Relaxed structures: Fm-3m Pt(111) on R-3 ZnTiO3(10-14)

11 cells of Pt(111) on 2 of ZnTiO3(10-14), with [2-31] along [20-2-1]; the film is strained by +3.9% and −1.4% in the plane and −1.5% along its normal. The learned potential PET-MAD placed the film on the substrate, for up to three pairs of terminations. DFT then relaxed up to 6 Å on each side of the interface, with the rest of the substrate held and the rest of the film rigid, and the same atoms of each slab alone.

The interface (O84Pt66Ti28Zn28), relaxed in r2SCAN+rVV10:
206
Lattice="0 7.4494 0 -10.1388 0 0 0 0 44.8" pbc="T T F"
O -6.648 0.071 6.723
O -1.579 0.071 6.723
O -9.39 1.161 7.408
O -4.321 1.161 7.408
O -5.779 4.83 7.409
O -0.71 4.83 7.409
Ti -5.316 6.61 7.677
Ti -0.246 6.61 7.677
Zn -5.195 2.859 7.878
Zn -0.125 2.859 7.878
Ti -7.755 0.662 8.02
Ti -2.686 0.662 8.02
O -8.563 6.26 8.226
O -3.494 6.26 8.226
Zn -7.548 4.574 8.265
Zn -2.478 4.574 8.265
O -7.04 2.454 8.415
O -1.971 2.454 8.415
O -6.146 7.142 9.215
O -1.076 7.142 9.215
O -9.173 3.591 9.38
O -4.103 3.591 9.38
O -8.354 0.894 10.084
O -3.285 0.894 10.084
O -6.785 4.522 10.194
O -1.715 4.522 10.194
Ti -7.644 2.582 10.386
Ti -2.575 2.582 10.386
Zn -7.632 6.346 10.504
Zn -2.563 6.346 10.504
Zn -5.109 0.449 10.769
Zn -0.04 0.449 10.769
Ti -5.089 4.131 10.883
Ti -0.02 4.131 10.883
O -5.95 2.239 11.103
O -0.88 2.239 11.103
O -9.443 5.835 11.177
O -4.373 5.835 11.177
O -8.608 3.185 11.895
O -3.538 3.185 11.895
O -6.622 6.996 12.094
O -1.552 6.996 12.094
O -9.286 0.5 12.844
O -4.217 0.5 12.844
O -5.77 4.363 12.81
O -0.7 4.363 12.81
Ti -5.069 6.076 13.121
Ti 0 6.076 13.121
Zn -5.069 2.292 13.196
Zn 0 2.292 13.196
Zn -7.604 3.907 13.511
Zn -2.535 3.907 13.511
Ti -7.604 0.123 13.585
Ti -2.535 0.123 13.585
O -6.904 1.836 13.896
O -1.835 1.836 13.896
O -8.457 5.699 13.863
O -3.387 5.699 13.863
O -6.052 6.652 14.612
O -0.982 6.652 14.612
O -9.157 2.996 14.809
O -4.087 2.996 14.809
O -8.304 0.363 15.526
O -3.235 0.363 15.526
O -6.752 3.949 15.559
O -1.682 3.949 15.559
Ti -7.604 2.076 15.836
Ti -2.535 2.076 15.836
Zn -7.604 5.742 15.911
Zn -2.535 5.742 15.911
Zn -5.069 7.356 16.226
Zn 0 7.356 16.226
Ti -5.069 3.573 16.301
Ti 0 3.573 16.301
O -5.922 1.7 16.578
O -0.852 1.7 16.578
O -9.439 5.286 16.611
O -4.369 5.286 16.611
O -8.586 2.653 17.328
O -3.517 2.653 17.328
O -6.622 6.446 17.525
O -1.552 6.446 17.525
O -5.77 3.813 18.241
O -0.7 3.813 18.241
O -9.286 7.399 18.275
O -4.217 7.399 18.275
Zn -5.069 1.742 18.626
Zn 0 1.742 18.626
Ti -5.069 5.526 18.552
Ti 0 5.526 18.552
Zn -7.604 3.357 18.942
Zn -2.535 3.357 18.942
Ti -7.604 7.023 19.016
Ti -2.535 7.023 19.016
O -6.904 1.286 19.327
O -1.835 1.286 19.327
O -8.457 5.15 19.293
O -3.387 5.15 19.293
O -6.055 6.105 20.02
O -0.971 6.104 20.043
O -4.089 2.422 20.249
O -9.168 2.451 20.268
O -8.324 7.277 20.942
O -6.755 3.372 20.988
O -1.684 3.4 21.014
O -3.234 7.255 20.953
Ti -7.635 1.527 21.293
Ti -2.536 1.521 21.286
Zn -7.648 5.143 21.259
Zn -2.536 5.187 21.323
Zn -5.076 6.837 21.617
Ti -5.094 2.928 21.728
Zn -0.005 6.856 21.666
Ti -0.018 2.981 21.769
O -5.946 1.136 21.997
O -0.865 1.168 21.992
O -4.376 4.68 21.98
O -9.445 4.727 22.062
O -8.566 2.114 22.816
O -3.514 2.077 22.79
O -6.607 5.879 22.773
O -1.548 5.927 22.929
O -5.738 3.18 23.722
O -0.672 3.269 23.709
O -9.289 6.893 23.674
O -4.178 6.872 23.666
Ti -4.957 4.899 23.841
Ti -0.001 4.997 23.927
Ti -7.542 6.41 24.234
Zn -5.025 1.179 24.287
Zn -9.959 1.217 24.364
Zn -2.478 2.783 24.405
Ti -2.517 6.54 24.404
Zn -7.574 2.749 24.543
O -3.31 4.588 24.574
O -6.945 0.652 24.725
O -1.819 0.835 24.719
O -8.439 4.694 24.727
O -6.019 5.601 25.159
O -0.945 5.686 25.416
Pt -9.188 2.196 26.636
Pt -7.249 0.364 26.84
Pt -4.567 0.949 26.84
Pt -1.821 1.411 26.811
Pt -3.65 3.523 26.944
Pt -0.944 4.143 26.933
Pt -8.389 4.807 26.942
Pt -9.938 7.044 26.938
Pt -6.406 2.946 26.976
Pt -5.587 5.609 27.08
Pt -2.904 6.274 27.087
Pt -0.683 2.611 29.03
Pt -8.914 0.637 29.088
Pt -6.178 1.292 29.199
Pt -3.4 1.966 29.168
Pt -8.084 3.299 29.158
Pt -5.26 4.004 29.244
Pt -2.504 4.669 29.239
Pt -9.922 5.357 29.169
Pt -7.199 6.01 29.187
Pt -4.409 6.707 29.217
Pt -1.562 7.377 29.174
Pt -0.369 1.065 31.329
Pt -3.147 0.374 31.37
Pt -7.787 1.706 31.357
Pt -4.993 2.384 31.399
Pt -2.211 3.062 31.399
Pt -9.634 3.734 31.356
Pt -6.865 4.408 31.405
Pt -4.064 5.099 31.426
Pt -1.3 5.805 31.399
Pt -8.705 6.458 31.395
Pt -5.943 7.114 31.382
Pt -7.475 0.11 33.589
Pt -4.71 0.787 33.589
Pt -1.944 1.465 33.589
Pt -9.318 2.142 33.589
Pt -6.553 2.819 33.589
Pt -3.788 3.496 33.589
Pt -1.023 4.173 33.589
Pt -8.396 4.851 33.589
Pt -5.631 5.528 33.589
Pt -2.866 6.205 33.589
Pt -0.101 6.882 33.589
Pt -9.03 0.549 35.801
Pt -6.265 1.226 35.801
Pt -3.5 1.904 35.801
Pt -0.735 2.581 35.801
Pt -8.108 3.258 35.801
Pt -5.343 3.935 35.801
Pt -2.578 4.612 35.801
Pt -9.952 5.29 35.801
Pt -7.187 5.967 35.801
Pt -4.422 6.644 35.801
Pt -1.657 7.321 35.801
Pt -3.208 0.312 38.053
Pt -0.443 0.989 38.053
Pt -7.817 1.667 38.053
Pt -5.052 2.344 38.053
Pt -2.287 3.021 38.053
Pt -9.66 3.698 38.053
Pt -6.895 4.375 38.053
Pt -4.13 5.053 38.053
Pt -1.365 5.73 38.053
Pt -8.739 6.407 38.053
Pt -5.974 7.084 38.053

The strained slab of Fm-3m Pt(111) alone (Pt66), relaxed in r2SCAN+rVV10:
66
Lattice="0 7.4494 0 -10.1388 0 0 0 0 25.6" pbc="T T F"
Pt -7.396 0.19 7.278
Pt -4.63 0.867 7.279
Pt -1.864 1.546 7.279
Pt -9.238 2.223 7.278
Pt -6.474 2.899 7.278
Pt -3.708 3.577 7.279
Pt -0.943 4.255 7.278
Pt -8.317 4.931 7.278
Pt -5.552 5.608 7.278
Pt -2.786 6.287 7.279
Pt -0.021 6.963 7.278
Pt -8.959 0.622 9.516
Pt -6.194 1.298 9.516
Pt -3.429 1.975 9.516
Pt -0.663 2.654 9.516
Pt -8.037 3.331 9.516
Pt -5.272 4.007 9.516
Pt -2.507 4.684 9.516
Pt -9.881 5.362 9.516
Pt -7.116 6.039 9.516
Pt -4.351 6.715 9.516
Pt -1.585 7.394 9.516
Pt -3.148 0.377 11.71
Pt -0.383 1.055 11.709
Pt -7.756 1.732 11.709
Pt -4.991 2.409 11.709
Pt -2.226 3.086 11.709
Pt -9.6 3.764 11.71
Pt -6.834 4.441 11.71
Pt -4.069 5.118 11.71
Pt -1.305 5.795 11.71
Pt -8.678 6.473 11.71
Pt -5.913 7.15 11.71
Pt -7.478 0.131 13.906
Pt -4.713 0.808 13.906
Pt -1.948 1.485 13.906
Pt -9.322 2.163 13.906
Pt -6.556 2.84 13.906
Pt -3.791 3.517 13.906
Pt -1.026 4.194 13.906
Pt -8.4 4.872 13.906
Pt -5.635 5.549 13.906
Pt -2.87 6.226 13.906
Pt -0.104 6.903 13.906
Pt -9.034 0.57 16.117
Pt -6.269 1.247 16.117
Pt -3.503 1.925 16.117
Pt -0.738 2.602 16.117
Pt -8.112 3.279 16.117
Pt -5.347 3.956 16.117
Pt -2.582 4.633 16.117
Pt -9.956 5.311 16.117
Pt -7.19 5.988 16.117
Pt -4.425 6.665 16.117
Pt -1.66 7.342 16.117
Pt -3.212 0.333 18.369
Pt -0.447 1.01 18.369
Pt -7.821 1.687 18.369
Pt -5.055 2.365 18.369
Pt -2.29 3.042 18.369
Pt -9.664 3.719 18.369
Pt -6.899 4.396 18.369
Pt -4.134 5.074 18.369
Pt -1.369 5.751 18.369
Pt -8.742 6.428 18.369
Pt -5.977 7.105 18.369
